Relaxed surfaces of FePd3 (Pm-3m)

Miller indices refer to the conventional cell with roughly a = 3.9 Å. A slab's termination, or an adsorbate's site, needn't be the most stable one. Unless it was free, the lattice is the bulk crystal's, which may come from another functional.

A (311) slab (9 Fe and 27 Pd atoms, net moment 40.6 μB), relaxed in r2SCAN:
36
Lattice="5.4597 0 0 2.7298 9.0539 0 0 0 23.5921" pbc="T T F"
Pd 5.46 3.829 7.175
Pd 4.102 8.752 7.296
Pd 6.817 8.752 7.296
Fe 2.73 4.204 7.394
Pd 2.73 1.85 8.099
Pd 4.096 6.151 8.224
Pd 6.823 6.151 8.224
Fe 5.46 1.604 8.373
Pd 1.353 3.728 9.511
Pd 4.107 3.728 9.511
Pd 2.73 8.141 9.493
Fe 5.46 8.253 9.452
Pd 1.374 1.223 10.596
Pd 4.085 1.223 10.596
Fe 2.73 5.765 10.582
Pd 5.46 5.792 10.636
Pd 2.73 3.292 11.796
Fe 5.46 3.292 11.796
Pd 4.095 7.819 11.796
Pd 6.825 7.819 11.796
Fe 2.73 0.819 13.01
Pd 5.46 0.793 12.956
Pd 4.085 5.362 12.996
Pd 6.834 5.362 12.996
Pd 1.353 2.857 14.081
Pd 4.107 2.857 14.081
Fe 2.73 7.385 14.14
Pd 5.46 7.497 14.099
Fe 5.46 4.981 15.219
Pd 1.364 0.433 15.368
Pd 4.096 0.433 15.368
Pd 2.73 4.735 15.493
Fe 2.73 2.38 16.198
Pd 4.087 6.887 16.297
Pd 6.832 6.887 16.297
Pd 5.46 2.755 16.417

A (211) slab (14 Fe and 42 Pd atoms, net moment 62.6 μB), relaxed in r2SCAN:
56
Lattice="5.4597 0 0 0 13.3734 0 0 0 25.3125" pbc="T T F"
Pd 0 10.94 7.271
Fe 2.73 11.28 7.42
Pd 1.366 0.004 7.931
Pd 4.094 0.004 7.931
Pd 1.37 6.849 8.056
Pd 4.089 6.849 8.056
Pd 2.73 9.088 8.533
Pd 2.73 2.197 8.665
Fe 0 2.208 8.844
Fe 0 8.913 8.802
Pd 1.347 4.444 9.418
Pd 4.113 4.444 9.418
Pd 1.355 11.183 9.594
Pd 4.105 11.183 9.594
Fe 2.73 0.048 10.223
Pd 0 0.038 10.308
Pd 0 6.627 10.331
Fe 2.73 6.688 10.263
Pd 1.378 2.254 11.059
Pd 4.082 2.254 11.059
Pd 1.373 8.9 11.069
Pd 4.087 8.9 11.069
Fe 0 4.458 11.788
Pd 2.73 4.481 11.84
Fe 0 11.135 11.917
Pd 2.73 11.116 11.926
Pd 1.365 0 12.656
Pd 4.095 0 12.656
Pd 1.365 6.687 12.656
Pd 4.095 6.687 12.656
Fe 2.73 2.239 13.396
Pd 0 2.257 13.386
Pd 0 8.893 13.472
Fe 2.73 8.916 13.525
Pd 1.357 4.474 14.244
Pd 4.103 4.474 14.244
Pd 1.352 11.119 14.254
Pd 4.108 11.119 14.254
Fe 0 6.686 15.05
Pd 2.73 6.746 14.981
Pd 2.73 13.335 15.004
Fe 0 13.325 15.089
Pd 1.375 2.191 15.718
Pd 4.085 2.191 15.718
Pd 1.383 8.93 15.895
Pd 4.077 8.93 15.895
Fe 2.73 4.461 16.51
Fe 2.73 11.166 16.468
Pd 0 11.177 16.648
Pd 0 4.286 16.78
Pd 1.36 6.525 17.256
Pd 4.1 6.525 17.256
Pd 1.364 13.37 17.382
Pd 4.096 13.37 17.382
Fe 0 2.094 17.893
Pd 2.73 2.434 18.041

A (211) slab (7 Fe and 21 Pd atoms, net moment 31.3 μB), relaxed in r2SCAN with the first 12 atoms held:
28
Lattice="5.4597 0 0 0 6.6867 0 0 0 24.5245" pbc="T T F"
Pd 0 0 10.292
Fe 2.73 0 10.292
Pd 1.365 2.229 11.08
Pd 4.095 2.229 11.08
Fe 0 4.458 11.868
Pd 2.73 4.458 11.868
Pd 1.365 0 12.656
Pd 4.095 0 12.656
Pd 0 2.229 13.444
Fe 2.73 2.229 13.444
Pd 1.365 4.458 14.232
Pd 4.095 4.458 14.232
Pd 0 4.313 7.222
Fe 2.73 4.536 7.401
Pd 1.382 0.026 7.96
Pd 4.078 0.026 7.96
Pd 2.73 2.283 8.57
Fe 0 2.231 8.741
Pd 1.356 4.454 9.533
Pd 4.104 4.454 9.533
Pd 2.73 0.056 14.979
Fe 0 6.669 15.074
Pd 1.386 2.242 15.838
Pd 4.073 2.242 15.838
Fe 2.73 4.513 16.444
Pd 0 4.424 16.611
Pd 1.369 6.586 17.284
Pd 4.09 6.586 17.284

A (221) slab (8 Fe and 24 Pd atoms, net moment 35.8 μB), relaxed in r2SCAN with the first 12 atoms held:
32
Lattice="5.4597 0 0 2.7298 8.1895 0 0 0 23.9315" pbc="T T F"
Pd 1.365 4.095 10.357
Pd 4.095 4.095 10.357
Pd 2.73 1.82 11.001
Fe 5.46 1.82 11.001
Pd 4.095 7.735 11.644
Pd 6.825 7.735 11.644
Pd 2.73 5.46 12.287
Fe 5.46 5.46 12.287
Pd 1.365 3.185 12.931
Pd 4.095 3.185 12.931
Fe 2.73 0.91 13.574
Pd 5.46 0.91 13.574
Pd 2.73 7.236 7.227
Fe 5.46 7.177 7.385
Pd 4.076 4.98 7.778
Pd 6.844 4.98 7.778
Pd 5.46 2.715 8.441
Fe 2.73 2.758 8.561
Pd 1.38 0.504 8.998
Pd 4.08 0.504 8.998
Fe 2.73 6.349 9.637
Pd 5.46 6.373 9.729
Pd 4.105 6.804 14.187
Pd 6.814 6.804 14.187
Fe 2.73 4.539 14.9
Pd 5.46 4.525 14.85
Pd 1.386 2.263 15.513
Pd 4.074 2.263 15.513
Fe 2.73 8.124 15.984
Pd 2.73 0.034 16.096
Pd 4.056 5.949 16.706
Pd 6.863 5.949 16.706
